Relaxed structures: Ba3Mg2Cu2Sb4

One point defect at a time was put into Ba3Mg2Cu2Sb4: Cu vacancy; Sb vacancy (4-fold site); Ba vacancy (9-fold site). The perfect cell has 44 atoms. Its lattice was held, and the atoms relaxed.

Ba3Mg2Cu2Sb4 (P-3m1), relaxed in r2SCAN+D3(BJ):
{"group": "P-3m1", "cell": {"a": 4.653, "c": 17.606}, "sites": [["Ba", "1a", 0, 0, 0], ["Ba", "2c", 0, 0, 0.2661], ["Cu", "2d", "1/3", "2/3", 0.8666], ["Mg", "2d", "1/3", "2/3", 0.4436], ["Sb", "2d", "1/3", "2/3", 0.1329], ["Sb", "2d", "1/3", "2/3", 0.6079]]}

A neutral Cu vacancy in Ba3Mg2Cu2Sb4 (P-3m1), 44-atom cell, spin-polarized, relaxed in r2SCAN:
{"group": "P3m1", "cell": {"a": 9.36, "c": 17.757}, "sites": [["Ba", "1a", 0, 0, 0.0008], ["Ba", "1a", 0, 0, 0.2666], ["Ba", "1a", 0, 0, 0.7319], ["Ba", "3d", 0.0042, 0.5021, 0.7355], ["Ba", "3d", 0.0042, 0.5021, 0.9972], ["Ba", "3d", 0.5002, 0.0004, 0.2669], ["Cu", "1c", "2/3", "1/3", 0.1326], ["Cu", "3d", 0.1667, 0.3334, 0.1333], ["Cu", "3d", 0.3284, 0.1642, 0.8663], ["Mg", "1b", "1/3", "2/3", 0.4439], ["Mg", "1c", "2/3", "1/3", 0.5566], ["Mg", "3d", 0.1664, 0.3327, 0.5568], ["Mg", "3d", 0.3337, 0.1668, 0.4443], ["Sb", "1b", "1/3", "2/3", 0.133], ["Sb", "1b", "1/3", "2/3", 0.6074], ["Sb", "1c", "2/3", "1/3", 0.3924], ["Sb", "1c", "2/3", "1/3", 0.8669], ["Sb", "3d", 0.1616, 0.3233, 0.8668], ["Sb", "3d", 0.1666, 0.3331, 0.3927], ["Sb", "3d", 0.3347, 0.1674, 0.1328], ["Sb", "3d", 0.3347, 0.1674, 0.6078]]}

A neutral Cu vacancy in Ba3Mg2Cu2Sb4 (P-3m1), 44-atom cell, spin-polarized, relaxed in PBEsol:
{"group": "P3m1", "cell": {"a": 9.264, "c": 17.444}, "sites": [["Ba", "1c", "2/3", "1/3", 0.0007], ["Ba", "1c", "2/3", "1/3", 0.2653], ["Ba", "1c", "2/3", "1/3", 0.7331], ["Ba", "3d", 0.1646, 0.3292, 0.7366], ["Ba", "3d", 0.1646, 0.3292, 0.9973], ["Ba", "3d", 0.1669, 0.3337, 0.2658], ["Cu", "1b", "1/3", "2/3", 0.1323], ["Cu", "3d", 0.3332, 0.1666, 0.133], ["Cu", "3d", 0.502, 0.0039, 0.8665], ["Mg", "1a", 0, 0, 0.4435], ["Mg", "1b", "1/3", "2/3", 0.5568], ["Mg", "3d", 0.0004, 0.5002, 0.444], ["Mg", "3d", 0.3341, 0.167, 0.5571], ["Sb", "1a", 0, 0, 0.1326], ["Sb", "1a", 0, 0, 0.6096], ["Sb", "1b", "1/3", "2/3", 0.3899], ["Sb", "1b", "1/3", "2/3", 0.8676], ["Sb", "3d", 0.0014, 0.5007, 0.1322], ["Sb", "3d", 0.0016, 0.5008, 0.6105], ["Sb", "3d", 0.3337, 0.1669, 0.3901], ["Sb", "3d", 0.3423, 0.1711, 0.8674]]}

A neutral Cu vacancy in Ba3Mg2Cu2Sb4 (P-3m1), 44-atom cell, spin-polarized, relaxed in r2SCAN+D3(BJ):
{"group": "P3m1", "cell": {"a": 9.305, "c": 17.606}, "sites": [["Ba", "1c", "2/3", "1/3", 0.0009], ["Ba", "1c", "2/3", "1/3", 0.2663], ["Ba", "1c", "2/3", "1/3", 0.7321], ["Ba", "3d", 0.1644, 0.3288, 0.9974], ["Ba", "3d", 0.1644, 0.3289, 0.7356], ["Ba", "3d", 0.1669, 0.3337, 0.2667], ["Cu", "1b", "1/3", "2/3", 0.1324], ["Cu", "3d", 0.3333, 0.1667, 0.1332], ["Cu", "3d", 0.5022, 0.0043, 0.8665], ["Mg", "1a", 0, 0, 0.4437], ["Mg", "1b", "1/3", "2/3", 0.5566], ["Mg", "3d", 0.0004, 0.5002, 0.4442], ["Mg", "3d", 0.334, 0.167, 0.5568], ["Sb", "1a", 0, 0, 0.133], ["Sb", "1a", 0, 0, 0.6076], ["Sb", "1b", "1/3", "2/3", 0.392], ["Sb", "1b", "1/3", "2/3", 0.8671], ["Sb", "3d", 0.0014, 0.5007, 0.1326], ["Sb", "3d", 0.0014, 0.5007, 0.6083], ["Sb", "3d", 0.3336, 0.1668, 0.3922], ["Sb", "3d", 0.3424, 0.1712, 0.867]]}

A neutral Sb vacancy (4-fold site) in Ba3Mg2Cu2Sb4 (P-3m1), 44-atom cell, relaxed in r2SCAN:
{"group": "P3m1", "cell": {"a": 9.36, "c": 17.757}, "sites": [["Ba", "1c", "2/3", "1/3", 0.2662], ["Ba", "1c", "2/3", "1/3", 0.734], ["Ba", "1c", "2/3", "1/3", 0.9991], ["Ba", "3d", 0.1664, 0.3327, 0.2658], ["Ba", "3d", 0.1667, 0.3333, 0.0001], ["Ba", "3d", 0.1682, 0.3365, 0.735], ["Cu", "1a", 0, 0, 0.8627], ["Cu", "1b", "1/3", "2/3", 0.134], ["Cu", "3d", 0.3334, 0.1667, 0.133], ["Cu", "3d", 0.5002, 0.0004, 0.8653], ["Mg", "1a", 0, 0, 0.4495], ["Mg", "1b", "1/3", "2/3", 0.5561], ["Mg", "3d", 0.3292, 0.1646, 0.5562], ["Mg", "3d", 0.5, 0, 0.4437], ["Sb", "1a", 0, 0, 0.1328], ["Sb", "1b", "1/3", "2/3", 0.3928], ["Sb", "1b", "1/3", "2/3", 0.8653], ["Sb", "3d", 0.0001, 0.5001, 0.1332], ["Sb", "3d", 0.3308, 0.1654, 0.3942], ["Sb", "3d", 0.3316, 0.1658, 0.865], ["Sb", "3d", 0.5001, 0.0002, 0.6076]]}

A neutral Sb vacancy (4-fold site) in Ba3Mg2Cu2Sb4 (P-3m1), 44-atom cell, relaxed in PBEsol:
{"group": "P3m1", "cell": {"a": 9.264, "c": 17.444}, "sites": [["Ba", "1c", "2/3", "1/3", 0.2654], ["Ba", "1c", "2/3", "1/3", 0.7354], ["Ba", "1c", "2/3", "1/3", 0.9991], ["Ba", "3d", 0.1666, 0.3331, 0.2645], ["Ba", "3d", 0.1667, 0.3333, 0.0004], ["Ba", "3d", 0.1685, 0.337, 0.7368], ["Cu", "1a", 0, 0, 0.8635], ["Cu", "1b", "1/3", "2/3", 0.1335], ["Cu", "3d", 0.3334, 0.1667, 0.1331], ["Cu", "3d", 0.5003, 0.0005, 0.8652], ["Mg", "1a", 0, 0, 0.4474], ["Mg", "1b", "1/3", "2/3", 0.5567], ["Mg", "3d", 0.0001, 0.5001, 0.4433], ["Mg", "3d", 0.3256, 0.1628, 0.5567], ["Sb", "1a", 0, 0, 0.132], ["Sb", "1b", "1/3", "2/3", 0.3904], ["Sb", "1b", "1/3", "2/3", 0.8663], ["Sb", "3d", 0.3308, 0.1654, 0.3916], ["Sb", "3d", 0.3314, 0.1657, 0.8658], ["Sb", "3d", 0.5, 0, 0.1325], ["Sb", "3d", 0.5002, 0.0005, 0.61]]}

A neutral Sb vacancy (4-fold site) in Ba3Mg2Cu2Sb4 (P-3m1), 44-atom cell, relaxed in r2SCAN+D3(BJ):
{"group": "P3m1", "cell": {"a": 9.305, "c": 17.606}, "sites": [["Ba", "1c", "2/3", "1/3", 0.2663], ["Ba", "1c", "2/3", "1/3", 0.7342], ["Ba", "1c", "2/3", "1/3", 0.9991], ["Ba", "3d", 0.1664, 0.3328, 0.2657], ["Ba", "3d", 0.1667, 0.3335, 0], ["Ba", "3d", 0.1677, 0.3354, 0.7348], ["Cu", "1a", 0, 0, 0.8632], ["Cu", "1b", "1/3", "2/3", 0.1336], ["Cu", "3d", 0.3334, 0.1667, 0.133], ["Cu", "3d", 0.5002, 0.0003, 0.8652], ["Mg", "1a", 0, 0, 0.45], ["Mg", "1b", "1/3", "2/3", 0.5562], ["Mg", "3d", 0.3275, 0.1638, 0.5566], ["Mg", "3d", 0.5001, 0.0001, 0.4436], ["Sb", "1a", 0, 0, 0.1325], ["Sb", "1b", "1/3", "2/3", 0.3924], ["Sb", "1b", "1/3", "2/3", 0.8652], ["Sb", "3d", 0, 0.5, 0.133], ["Sb", "3d", 0.3304, 0.1652, 0.3938], ["Sb", "3d", 0.3316, 0.1658, 0.8654], ["Sb", "3d", 0.5001, 0.0003, 0.608]]}

A neutral Ba vacancy (9-fold site) in Ba3Mg2Cu2Sb4 (P-3m1), 44-atom cell, spin-polarized, relaxed in r2SCAN:
{"group": "P3m1", "cell": {"a": 9.36, "c": 17.757}, "sites": [["Ba", "1b", "1/3", "2/3", 0.0023], ["Ba", "1b", "1/3", "2/3", 0.7303], ["Ba", "3d", 0.3324, 0.1662, 0.7309], ["Ba", "3d", 0.3327, 0.1663, 0.2711], ["Ba", "3d", 0.334, 0.167, 0.0005], ["Cu", "1a", 0, 0, 0.1314], ["Cu", "1c", "2/3", "1/3", 0.8653], ["Cu", "3d", 0.0034, 0.5017, 0.1359], ["Cu", "3d", 0.1667, 0.3335, 0.866], ["Mg", "1a", 0, 0, 0.5558], ["Mg", "1c", "2/3", "1/3", 0.4448], ["Mg", "3d", 0.1695, 0.3389, 0.4418], ["Mg", "3d", 0.501, 0.002, 0.5544], ["Sb", "1a", 0, 0, 0.3942], ["Sb", "1a", 0, 0, 0.8664], ["Sb", "1c", "2/3", "1/3", 0.1347], ["Sb", "1c", "2/3", "1/3", 0.6102], ["Sb", "3d", 0.0002, 0.5001, 0.3928], ["Sb", "3d", 0.0005, 0.5002, 0.8663], ["Sb", "3d", 0.1664, 0.3327, 0.1327], ["Sb", "3d", 0.1668, 0.3336, 0.6074]]}

A neutral Ba vacancy (9-fold site) in Ba3Mg2Cu2Sb4 (P-3m1), 44-atom cell, spin-polarized, relaxed in PBEsol:
{"group": "P3m1", "cell": {"a": 9.264, "c": 17.444}, "sites": [["Ba", "1a", 0, 0, 0.0026], ["Ba", "1a", 0, 0, 0.7322], ["Ba", "3d", 0.0009, 0.5005, 0.001], ["Ba", "3d", 0.5004, 0.0007, 0.7325], ["Ba", "3d", 0.5007, 0.0014, 0.2689], ["Cu", "1b", "1/3", "2/3", 0.8656], ["Cu", "1c", "2/3", "1/3", 0.1314], ["Cu", "3d", 0.1652, 0.3304, 0.136], ["Cu", "3d", 0.3334, 0.1667, 0.8664], ["Mg", "1b", "1/3", "2/3", 0.4432], ["Mg", "1c", "2/3", "1/3", 0.5566], ["Mg", "3d", 0.1676, 0.3352, 0.5542], ["Mg", "3d", 0.329, 0.1645, 0.442], ["Sb", "1b", "1/3", "2/3", 0.1345], ["Sb", "1b", "1/3", "2/3", 0.6119], ["Sb", "1c", "2/3", "1/3", 0.3919], ["Sb", "1c", "2/3", "1/3", 0.8671], ["Sb", "3d", 0.1656, 0.3312, 0.3892], ["Sb", "3d", 0.1664, 0.3329, 0.8669], ["Sb", "3d", 0.3328, 0.1664, 0.6099], ["Sb", "3d", 0.3333, 0.1667, 0.1323]]}

A neutral Ba vacancy (9-fold site) in Ba3Mg2Cu2Sb4 (P-3m1), 44-atom cell, spin-polarized, relaxed in r2SCAN+D3(BJ):
{"group": "P3m1", "cell": {"a": 9.305, "c": 17.606}, "sites": [["Ba", "1a", 0, 0, 0.0024], ["Ba", "1a", 0, 0, 0.7306], ["Ba", "3d", 0.0007, 0.5004, 0.0008], ["Ba", "3d", 0.5004, 0.0008, 0.731], ["Ba", "3d", 0.5005, 0.001, 0.2708], ["Cu", "1b", "1/3", "2/3", 0.8655], ["Cu", "1c", "2/3", "1/3", 0.1317], ["Cu", "3d", 0.1649, 0.3298, 0.1365], ["Cu", "3d", 0.3333, 0.1666, 0.8662], ["Mg", "1b", "1/3", "2/3", 0.4438], ["Mg", "1c", "2/3", "1/3", 0.556], ["Mg", "3d", 0.1676, 0.3352, 0.554], ["Mg", "3d", 0.328, 0.164, 0.4417], ["Sb", "1b", "1/3", "2/3", 0.1347], ["Sb", "1b", "1/3", "2/3", 0.61], ["Sb", "1c", "2/3", "1/3", 0.3939], ["Sb", "1c", "2/3", "1/3", 0.8666], ["Sb", "3d", 0.1659, 0.3318, 0.3916], ["Sb", "3d", 0.1665, 0.3329, 0.8665], ["Sb", "3d", 0.3329, 0.1665, 0.6077], ["Sb", "3d", 0.3333, 0.1667, 0.1331]]}
